Relaxed structures from a DFT study of N2 adsorbed on TiN(111), with a full layer of NH in the places of the next N

They can include metastable forms and reference structures, such as a clean host or a free molecule. Learned potentials proposed many of the starting structures, and made any amorphous part.

A slab (H12N50O12Ti48), relaxed in r2SCAN+rVV10 with the first 48 atoms held:
122
Lattice="10.3475 0 0 -5.1737 8.9612 0 0 0 27" pbc="T T F"
O 1.725 0 5
O 6.898 0 5
O -0.862 1.494 5
O 4.311 1.494 5
O 1.725 2.987 5
O 6.898 2.987 5
O -0.862 4.481 5
O 4.311 4.481 5
O -3.449 5.974 5
O 1.725 5.974 5
O -0.862 7.468 5
O 4.311 7.468 5
Ti 3.449 0 5.95
Ti 8.623 0 5.95
Ti 0.862 1.494 5.95
Ti 6.036 1.494 5.95
Ti -1.725 2.987 5.95
Ti 3.449 2.987 5.95
Ti 0.862 4.481 5.95
Ti 6.036 4.481 5.95
Ti -1.725 5.974 5.95
Ti 3.449 5.974 5.95
Ti -4.311 7.468 5.95
Ti 0.862 7.468 5.95
N 0 0 7.17
N 5.174 0 7.17
N 2.587 1.494 7.17
N 7.761 1.494 7.17
N 0 2.987 7.17
N 5.174 2.987 7.17
N -2.587 4.481 7.17
N 2.587 4.481 7.17
N 0 5.974 7.17
N 5.174 5.974 7.17
N -2.587 7.468 7.17
N 2.587 7.468 7.17
Ti 1.725 0 8.389
Ti 6.898 0 8.389
Ti -0.862 1.494 8.389
Ti 4.311 1.494 8.389
Ti 1.725 2.987 8.389
Ti 6.898 2.987 8.389
Ti -0.862 4.481 8.389
Ti 4.311 4.481 8.389
Ti -3.449 5.974 8.389
Ti 1.725 5.974 8.389
Ti -0.862 7.468 8.389
Ti 4.311 7.468 8.389
N 3.449 0 9.611
N 8.623 0 9.61
N 0.863 1.494 9.611
N 6.036 1.494 9.611
N -1.724 2.987 9.61
N 3.449 2.987 9.611
N 0.863 4.481 9.61
N 6.036 4.481 9.611
N -1.724 5.975 9.611
N 3.449 5.974 9.611
N -4.311 7.468 9.611
N 0.862 7.468 9.611
Ti 0 0.001 10.835
Ti 5.173 0.001 10.836
Ti 2.588 1.494 10.837
Ti 7.762 1.494 10.835
Ti 0 2.989 10.834
Ti 5.174 2.988 10.836
Ti -2.587 4.481 10.834
Ti 2.587 4.482 10.835
Ti 0.001 5.974 10.835
Ti 5.174 5.975 10.834
Ti -2.586 7.469 10.836
Ti 2.588 7.469 10.834
N 1.726 0 12.052
N 6.899 0.001 12.051
N -0.863 1.494 12.051
N 4.311 1.494 12.054
N 1.725 2.988 12.051
N 6.899 2.987 12.052
N -0.862 4.481 12.051
N 4.312 4.481 12.052
N -3.449 5.974 12.051
N 1.725 5.974 12.051
N -0.863 7.469 12.053
N 4.311 7.468 12.051
Ti 3.452 0.005 13.294
Ti 8.624 0.003 13.286
Ti 0.863 1.497 13.281
Ti 6.038 1.498 13.284
Ti -1.723 2.991 13.284
Ti 3.452 2.991 13.284
Ti 0.865 4.483 13.286
Ti 6.039 4.486 13.286
Ti -1.721 5.978 13.283
Ti 3.451 5.978 13.284
Ti -4.311 7.473 13.283
Ti 0.865 7.47 13.281
N 0 0.001 14.355
N 5.176 0.001 14.355
N 2.586 1.496 14.355
N 7.761 1.494 14.357
N 0.001 2.987 14.356
N 5.175 2.989 14.355
N -2.586 4.482 14.356
N 2.587 4.481 14.357
N 0.001 5.975 14.355
N 5.175 5.976 14.356
N -2.587 7.467 14.356
N 2.587 7.469 14.356
H 2.551 1.506 15.369
H 7.757 1.485 15.371
H -0.005 2.975 15.37
H 5.17 2.98 15.37
H 2.581 4.474 15.371
H 7.759 4.47 15.37
H -0.003 5.971 15.37
H 5.165 5.968 15.37
H -2.611 7.429 15.368
H 2.579 7.458 15.37
H 0.03 8.937 15.368
H 5.173 8.957 15.37
N 2.948 0.217 17.56
N -1.267 8.652 17.562

A slab (H12N50O12Ti48), relaxed in r2SCAN+rVV10 with the first 48 atoms held:
122
Lattice="10.3475 0 0 -5.1737 8.9612 0 0 0 27" pbc="T T F"
O 1.725 0 5
O 6.898 0 5
O -0.862 1.494 5
O 4.311 1.494 5
O 1.725 2.987 5
O 6.898 2.987 5
O -0.862 4.481 5
O 4.311 4.481 5
O -3.449 5.974 5
O 1.725 5.974 5
O -0.862 7.468 5
O 4.311 7.468 5
Ti 3.449 0 5.95
Ti 8.623 0 5.95
Ti 0.862 1.494 5.95
Ti 6.036 1.494 5.95
Ti -1.725 2.987 5.95
Ti 3.449 2.987 5.95
Ti 0.862 4.481 5.95
Ti 6.036 4.481 5.95
Ti -1.725 5.974 5.95
Ti 3.449 5.974 5.95
Ti -4.311 7.468 5.95
Ti 0.862 7.468 5.95
N 0 0 7.17
N 5.174 0 7.17
N 2.587 1.494 7.17
N 7.761 1.494 7.17
N 0 2.987 7.17
N 5.174 2.987 7.17
N -2.587 4.481 7.17
N 2.587 4.481 7.17
N 0 5.974 7.17
N 5.174 5.974 7.17
N -2.587 7.468 7.17
N 2.587 7.468 7.17
Ti 1.725 0 8.389
Ti 6.898 0 8.389
Ti -0.862 1.494 8.389
Ti 4.311 1.494 8.389
Ti 1.725 2.987 8.389
Ti 6.898 2.987 8.389
Ti -0.862 4.481 8.389
Ti 4.311 4.481 8.389
Ti -3.449 5.974 8.389
Ti 1.725 5.974 8.389
Ti -0.862 7.468 8.389
Ti 4.311 7.468 8.389
N 3.449 0 9.611
N 8.623 0 9.611
N 0.863 1.494 9.611
N 6.036 1.494 9.61
N -1.724 2.987 9.61
N 3.449 2.987 9.611
N 0.862 4.481 9.61
N 6.036 4.481 9.611
N -1.725 5.975 9.611
N 3.449 5.975 9.611
N -4.311 7.468 9.611
N 0.862 7.468 9.61
Ti 0.001 0.001 10.836
Ti 5.175 0.001 10.834
Ti 2.587 1.495 10.836
Ti 7.761 1.495 10.834
Ti 0 2.989 10.835
Ti 5.174 2.988 10.834
Ti -2.586 4.481 10.835
Ti 2.587 4.481 10.834
Ti 0.001 5.976 10.834
Ti 5.174 5.976 10.836
Ti -2.587 7.469 10.837
Ti 2.587 7.469 10.834
N 1.724 0 12.053
N 6.898 0 12.051
N -0.862 1.495 12.051
N 4.312 1.494 12.051
N 1.725 2.988 12.052
N 6.899 2.987 12.051
N -0.862 4.481 12.051
N 4.311 4.481 12.051
N -3.45 5.975 12.053
N 1.724 5.975 12.051
N -0.861 7.468 12.05
N 4.313 7.468 12.052
Ti 3.451 0.005 13.283
Ti 8.623 0.003 13.281
Ti 0.865 1.497 13.284
Ti 6.038 1.498 13.284
Ti -1.722 2.989 13.286
Ti 3.452 2.993 13.285
Ti 0.864 4.484 13.284
Ti 6.039 4.484 13.284
Ti -1.722 5.977 13.282
Ti 3.45 5.979 13.282
Ti -4.308 7.472 13.294
Ti 0.863 7.471 13.286
N -0.001 0.002 14.355
N 5.174 0.001 14.356
N 2.588 1.495 14.355
N 7.761 1.494 14.355
N 0 2.987 14.356
N 5.174 2.989 14.356
N -2.586 4.481 14.355
N 2.588 4.482 14.356
N 0 5.975 14.356
N 5.173 5.974 14.356
N -2.584 7.469 14.355
N 2.587 7.469 14.355
H 10.312 0.014 15.368
H 2.586 1.486 15.369
H 7.755 1.48 15.37
H -0.004 2.981 15.371
H 5.17 2.976 15.37
H 2.579 4.476 15.37
H 7.758 4.474 15.37
H 5.145 5.942 15.368
H -0.006 5.966 15.37
H -2.556 7.456 15.369
H 2.589 7.46 15.369
H -0.005 8.952 15.371
N -3.797 7.399 17.574
N 5.472 7.576 17.552

A slab (H12N50O12Ti48), relaxed in r2SCAN+rVV10 with the first 48 atoms held:
122
Lattice="10.3475 0 0 -5.1737 8.9612 0 0 0 27" pbc="T T F"
O 1.725 0 5
O 6.898 0 5
O -0.862 1.494 5
O 4.311 1.494 5
O 1.725 2.987 5
O 6.898 2.987 5
O -0.862 4.481 5
O 4.311 4.481 5
O -3.449 5.974 5
O 1.725 5.974 5
O -0.862 7.468 5
O 4.311 7.468 5
Ti 3.449 0 5.95
Ti 8.623 0 5.95
Ti 0.862 1.494 5.95
Ti 6.036 1.494 5.95
Ti -1.725 2.987 5.95
Ti 3.449 2.987 5.95
Ti 0.862 4.481 5.95
Ti 6.036 4.481 5.95
Ti -1.725 5.974 5.95
Ti 3.449 5.974 5.95
Ti -4.311 7.468 5.95
Ti 0.862 7.468 5.95
N 0 0 7.17
N 5.174 0 7.17
N 2.587 1.494 7.17
N 7.761 1.494 7.17
N 0 2.987 7.17
N 5.174 2.987 7.17
N -2.587 4.481 7.17
N 2.587 4.481 7.17
N 0 5.974 7.17
N 5.174 5.974 7.17
N -2.587 7.468 7.17
N 2.587 7.468 7.17
Ti 1.725 0 8.389
Ti 6.898 0 8.389
Ti -0.862 1.494 8.389
Ti 4.311 1.494 8.389
Ti 1.725 2.987 8.389
Ti 6.898 2.987 8.389
Ti -0.862 4.481 8.389
Ti 4.311 4.481 8.389
Ti -3.449 5.974 8.389
Ti 1.725 5.974 8.389
Ti -0.862 7.468 8.389
Ti 4.311 7.468 8.389
N 3.449 0.001 9.611
N 8.623 0 9.61
N 0.863 1.494 9.611
N 6.036 1.494 9.611
N -1.725 2.988 9.61
N 3.449 2.987 9.611
N 0.863 4.481 9.611
N 6.036 4.481 9.611
N -1.725 5.974 9.611
N 3.449 5.974 9.611
N -4.311 7.468 9.611
N 0.863 7.468 9.61
Ti 0 0.001 10.834
Ti 5.174 0 10.834
Ti 2.587 1.494 10.835
Ti 7.762 1.494 10.834
Ti 0 2.988 10.834
Ti 5.174 2.989 10.837
Ti -2.586 4.481 10.835
Ti 2.588 4.481 10.837
Ti 0 5.975 10.834
Ti 5.174 5.974 10.837
Ti -2.586 7.469 10.835
Ti 2.587 7.47 10.834
N 1.725 0.001 12.051
N 6.899 0 12.051
N -0.862 1.494 12.052
N 4.311 1.494 12.051
N 1.725 2.987 12.052
N 6.899 2.988 12.051
N -0.863 4.481 12.051
N 4.312 4.481 12.055
N -3.449 5.974 12.052
N 1.725 5.975 12.05
N -0.862 7.468 12.052
N 4.311 7.469 12.051
Ti 3.453 0.005 13.285
Ti 8.626 0.002 13.285
Ti 0.865 1.498 13.284
Ti 6.04 1.494 13.278
Ti -1.724 2.99 13.284
Ti 3.452 2.993 13.291
Ti 0.861 4.484 13.28
Ti 6.037 4.485 13.29
Ti -1.724 5.978 13.284
Ti 3.451 5.978 13.285
Ti -4.307 7.474 13.28
Ti 0.865 7.47 13.285
N 0.001 0 14.356
N 5.175 0.001 14.355
N 2.588 1.495 14.358
N 7.76 1.494 14.355
N 0 2.989 14.355
N 5.175 2.986 14.354
N -2.587 4.481 14.358
N 2.585 4.482 14.354
N 0.001 5.974 14.356
N 5.175 5.978 14.354
N -2.587 7.469 14.355
N 2.588 7.468 14.357
H 2.581 1.48 15.372
H 7.752 1.482 15.369
H 5.197 2.936 15.366
H -0.008 2.98 15.369
H 2.545 4.488 15.367
H 7.759 4.469 15.372
H -0.005 5.965 15.37
H 5.176 6.003 15.367
H -2.591 7.462 15.37
H 2.584 7.453 15.372
H 0 8.954 15.369
H 5.168 8.953 15.37
N 4.003 4.892 17.508
N 4.653 4.014 17.561

A slab (H12N50O12Ti48), relaxed in r2SCAN+rVV10 with the first 48 atoms held:
122
Lattice="10.3475 0 0 -5.1737 8.9612 0 0 0 27" pbc="T T F"
O 1.725 0 5
O 6.898 0 5
O -0.862 1.494 5
O 4.311 1.494 5
O 1.725 2.987 5
O 6.898 2.987 5
O -0.862 4.481 5
O 4.311 4.481 5
O -3.449 5.974 5
O 1.725 5.974 5
O -0.862 7.468 5
O 4.311 7.468 5
Ti 3.449 0 5.95
Ti 8.623 0 5.95
Ti 0.862 1.494 5.95
Ti 6.036 1.494 5.95
Ti -1.725 2.987 5.95
Ti 3.449 2.987 5.95
Ti 0.862 4.481 5.95
Ti 6.036 4.481 5.95
Ti -1.725 5.974 5.95
Ti 3.449 5.974 5.95
Ti -4.311 7.468 5.95
Ti 0.862 7.468 5.95
N 0 0 7.17
N 5.174 0 7.17
N 2.587 1.494 7.17
N 7.761 1.494 7.17
N 0 2.987 7.17
N 5.174 2.987 7.17
N -2.587 4.481 7.17
N 2.587 4.481 7.17
N 0 5.974 7.17
N 5.174 5.974 7.17
N -2.587 7.468 7.17
N 2.587 7.468 7.17
Ti 1.725 0 8.389
Ti 6.898 0 8.389
Ti -0.862 1.494 8.389
Ti 4.311 1.494 8.389
Ti 1.725 2.987 8.389
Ti 6.898 2.987 8.389
Ti -0.862 4.481 8.389
Ti 4.311 4.481 8.389
Ti -3.449 5.974 8.389
Ti 1.725 5.974 8.389
Ti -0.862 7.468 8.389
Ti 4.311 7.468 8.389
N 3.449 0 9.61
N 8.623 0 9.61
N 0.863 1.494 9.61
N 6.036 1.494 9.611
N -1.725 2.987 9.611
N 3.45 2.987 9.611
N 0.863 4.481 9.611
N 6.036 4.481 9.611
N -1.724 5.974 9.611
N 3.449 5.974 9.611
N -4.311 7.468 9.611
N 0.863 7.468 9.61
Ti 0 0.001 10.834
Ti 5.174 0.001 10.834
Ti 2.587 1.494 10.835
Ti 7.762 1.494 10.835
Ti 0.001 2.988 10.834
Ti 5.175 2.989 10.837
Ti -2.587 4.481 10.836
Ti 2.587 4.481 10.836
Ti 0.001 5.975 10.834
Ti 5.175 5.974 10.836
Ti -2.586 7.469 10.835
Ti 2.587 7.469 10.835
N 1.725 0.001 12.051
N 6.899 0 12.051
N -0.862 1.494 12.051
N 4.311 1.493 12.051
N 1.725 2.987 12.051
N 6.898 2.988 12.052
N -0.861 4.481 12.051
N 4.312 4.481 12.054
N -3.449 5.974 12.052
N 1.725 5.975 12.051
N -0.862 7.468 12.051
N 4.311 7.469 12.051
Ti 3.452 0.005 13.286
Ti 8.626 0.003 13.286
Ti 0.865 1.497 13.284
Ti 6.04 1.497 13.281
Ti -1.723 2.989 13.282
Ti 3.451 2.991 13.284
Ti 0.863 4.485 13.286
Ti 6.038 4.485 13.294
Ti -1.723 5.979 13.282
Ti 3.451 5.978 13.284
Ti -4.308 7.473 13.281
Ti 0.865 7.471 13.284
N 0.001 0 14.356
N 5.175 0.002 14.356
N 2.588 1.495 14.357
N 7.761 1.494 14.355
N 0 2.988 14.356
N 5.174 2.986 14.355
N -2.585 4.482 14.356
N 2.586 4.482 14.355
N 0 5.975 14.356
N 5.174 5.977 14.355
N -2.586 7.469 14.355
N 2.588 7.469 14.356
H 2.581 1.484 15.371
H 7.75 1.486 15.369
H 5.164 2.94 15.368
H -0.005 2.975 15.37
H -2.556 4.472 15.368
H 2.58 4.472 15.37
H -0.005 5.969 15.37
H 5.166 6.002 15.369
H -2.598 7.457 15.369
H 2.58 7.46 15.371
H -0.002 8.954 15.37
H 5.172 8.95 15.37
N 6.095 3.921 17.578
N 6.066 5.014 17.564

A slab (H12N50O12Ti48), relaxed in rev-vdW-DF2 with the first 48 atoms held:
122
Lattice="10.362 0 0 -5.181 8.9737 0 0 0 27.0378" pbc="T T F"
O 1.727 0 5.007
O 6.908 0 5.007
O -0.863 1.496 5.007
O 4.317 1.496 5.007
O 1.727 2.991 5.007
O 6.908 2.991 5.007
O -0.863 4.487 5.007
O 4.317 4.487 5.007
O -3.454 5.982 5.007
O 1.727 5.982 5.007
O -0.863 7.479 5.007
O 4.317 7.479 5.007
Ti 3.454 0 5.958
Ti 8.635 0 5.958
Ti 0.863 1.496 5.958
Ti 6.045 1.496 5.958
Ti -1.727 2.991 5.958
Ti 3.454 2.991 5.958
Ti 0.863 4.487 5.958
Ti 6.045 4.487 5.958
Ti -1.727 5.982 5.958
Ti 3.454 5.982 5.958
Ti -4.317 7.479 5.958
Ti 0.863 7.479 5.958
N 0 0 7.18
N 5.181 0 7.18
N 2.591 1.496 7.18
N 7.772 1.496 7.18
N 0 2.991 7.18
N 5.181 2.991 7.18
N -2.591 4.487 7.18
N 2.591 4.487 7.18
N 0 5.982 7.18
N 5.181 5.982 7.18
N -2.591 7.479 7.18
N 2.591 7.479 7.18
Ti 1.727 0 8.401
Ti 6.908 0 8.401
Ti -0.863 1.496 8.401
Ti 4.317 1.496 8.401
Ti 1.727 2.991 8.401
Ti 6.908 2.991 8.401
Ti -0.863 4.487 8.401
Ti 4.317 4.487 8.401
Ti -3.454 5.982 8.401
Ti 1.727 5.982 8.401
Ti -0.863 7.479 8.401
Ti 4.317 7.479 8.401
N 3.454 0.001 9.624
N 8.635 0.001 9.623
N 0.864 1.496 9.624
N 6.044 1.496 9.624
N -1.727 2.992 9.623
N 3.454 2.992 9.624
N 0.864 4.487 9.623
N 6.045 4.487 9.624
N -1.727 5.983 9.624
N 3.454 5.983 9.623
N -4.317 7.479 9.624
N 0.864 7.479 9.624
Ti 0.001 2.993 10.85
Ti 2.592 7.48 10.85
Ti 0 0.002 10.85
Ti 5.181 0.002 10.852
Ti 2.592 1.497 10.852
Ti 7.773 1.497 10.85
Ti 5.182 2.993 10.852
Ti -2.59 4.488 10.85
Ti 2.591 4.489 10.85
Ti 0.001 5.983 10.85
Ti 5.182 5.984 10.85
Ti -2.59 7.479 10.852
N 1.728 0 12.068
N 6.909 0.001 12.066
N -0.864 1.496 12.067
N 4.318 1.496 12.07
N 1.727 2.993 12.066
N 6.908 2.992 12.067
N -0.863 4.487 12.067
N 4.318 4.488 12.067
N -3.454 5.983 12.067
N 1.728 5.983 12.067
N -0.864 7.479 12.068
N 4.318 7.479 12.067
Ti 3.457 0.004 13.308
Ti 8.635 0.003 13.3
Ti 0.863 1.498 13.295
Ti 6.046 1.499 13.3
Ti -1.726 2.994 13.299
Ti 3.456 2.994 13.3
Ti 0.865 4.489 13.3
Ti 6.047 4.492 13.3
Ti -1.724 5.986 13.299
Ti 3.456 5.985 13.299
Ti -4.316 7.483 13.298
Ti 0.866 7.479 13.295
N 0 0.002 14.381
N 5.184 0.001 14.38
N 2.59 1.498 14.38
N 7.772 1.496 14.382
N 0.001 2.991 14.381
N 5.182 2.993 14.381
N -2.59 4.488 14.382
N 2.591 4.487 14.382
N 0.001 5.984 14.381
N 5.182 5.984 14.382
N -2.59 7.479 14.382
N 2.59 7.479 14.381
H 2.552 1.509 15.402
H 7.769 1.489 15.406
H -0.004 2.982 15.405
H 5.18 2.989 15.405
H 2.585 4.482 15.406
H 7.771 4.479 15.405
H 0 5.978 15.405
H 5.174 5.978 15.405
H -2.608 7.45 15.405
H 2.584 7.47 15.405
H 0.032 8.949 15.402
H 5.177 8.972 15.404
N 3.067 0.414 17.676
N -1.146 8.861 17.679

A slab (H12N50O12Ti48), relaxed in vdW-DF2 with the first 48 atoms held:
122
Lattice="10.6041 0 0 -5.3021 9.1834 0 0 0 27.6696" pbc="T T F"
O 1.768 0 5.124
O 7.069 0 5.124
O -0.883 1.531 5.124
O 4.418 1.531 5.124
O 1.768 3.061 5.124
O 7.069 3.061 5.124
O -0.883 4.592 5.124
O 4.418 4.592 5.124
O -3.535 6.122 5.124
O 1.768 6.122 5.124
O -0.883 7.653 5.124
O 4.418 7.653 5.124
Ti 3.534 0 6.098
Ti 8.837 0 6.098
Ti 0.883 1.531 6.098
Ti 6.186 1.531 6.098
Ti -1.768 3.061 6.098
Ti 3.534 3.061 6.098
Ti 0.883 4.592 6.098
Ti 6.186 4.592 6.098
Ti -1.768 6.122 6.098
Ti 3.534 6.122 6.098
Ti -4.418 7.653 6.098
Ti 0.883 7.653 6.098
N 0 0 7.348
N 5.302 0 7.348
N 2.651 1.531 7.348
N 7.953 1.531 7.348
N 0 3.061 7.348
N 5.302 3.061 7.348
N -2.651 4.592 7.348
N 2.651 4.592 7.348
N 0 6.122 7.348
N 5.302 6.122 7.348
N -2.651 7.653 7.348
N 2.651 7.653 7.348
Ti 1.768 0 8.597
Ti 7.069 0 8.597
Ti -0.883 1.531 8.597
Ti 4.418 1.531 8.597
Ti 1.768 3.061 8.597
Ti 7.069 3.061 8.597
Ti -0.883 4.592 8.597
Ti 4.418 4.592 8.597
Ti -3.535 6.122 8.597
Ti 1.768 6.122 8.597
Ti -0.883 7.653 8.597
Ti 4.418 7.653 8.597
N 3.535 0.001 9.848
N 8.837 0.001 9.847
N 0.884 1.531 9.847
N 6.186 1.531 9.848
N -1.767 3.062 9.847
N 3.535 3.061 9.848
N 0.884 4.592 9.847
N 6.186 4.592 9.848
N -1.767 6.123 9.848
N 3.535 6.123 9.847
N -4.418 7.653 9.848
N 0.884 7.653 9.848
Ti 0 0.001 11.102
Ti 5.302 0.002 11.104
Ti 2.652 1.532 11.104
Ti 7.955 1.532 11.102
Ti 0.001 3.063 11.102
Ti 5.303 3.063 11.104
Ti -2.651 4.593 11.102
Ti 2.651 4.594 11.102
Ti 0.001 6.123 11.103
Ti 5.303 6.123 11.102
Ti -2.65 7.654 11.104
Ti 2.652 7.655 11.102
N 1.768 0 12.346
N 7.071 0.001 12.345
N -0.884 1.531 12.345
N 4.418 1.531 12.348
N 1.767 3.062 12.345
N 7.07 3.062 12.346
N -0.884 4.592 12.346
N 4.418 4.592 12.346
N -3.535 6.122 12.346
N 1.768 6.122 12.345
N -0.884 7.653 12.347
N 4.418 7.653 12.346
Ti 3.538 0.004 13.622
Ti 8.837 0.003 13.616
Ti 0.883 1.533 13.61
Ti 6.187 1.534 13.614
Ti -1.766 3.064 13.614
Ti 3.537 3.064 13.615
Ti 0.885 4.593 13.616
Ti 6.188 4.597 13.616
Ti -1.764 6.126 13.614
Ti 3.536 6.125 13.614
Ti -4.417 7.658 13.613
Ti 0.886 7.654 13.61
N 0 0.001 14.694
N 5.304 0 14.693
N 2.65 1.532 14.693
N 7.953 1.531 14.695
N 0 3.061 14.694
N 5.303 3.062 14.694
N -2.651 4.593 14.695
N 2.651 4.592 14.695
N 0.001 6.123 14.694
N 5.303 6.123 14.694
N -2.651 7.653 14.695
N 2.65 7.653 14.694
H 0 0 15.713
H 2.619 1.541 15.711
H 7.951 1.526 15.714
H -0.002 3.053 15.714
H 5.303 3.06 15.714
H 2.648 4.589 15.715
H 7.953 4.587 15.714
H 0.002 6.121 15.713
H 5.298 6.121 15.714
H -2.667 7.633 15.714
H 2.645 7.648 15.714
H 0.028 9.166 15.711
N 3.104 0.306 17.97
N -1.185 9.058 17.99
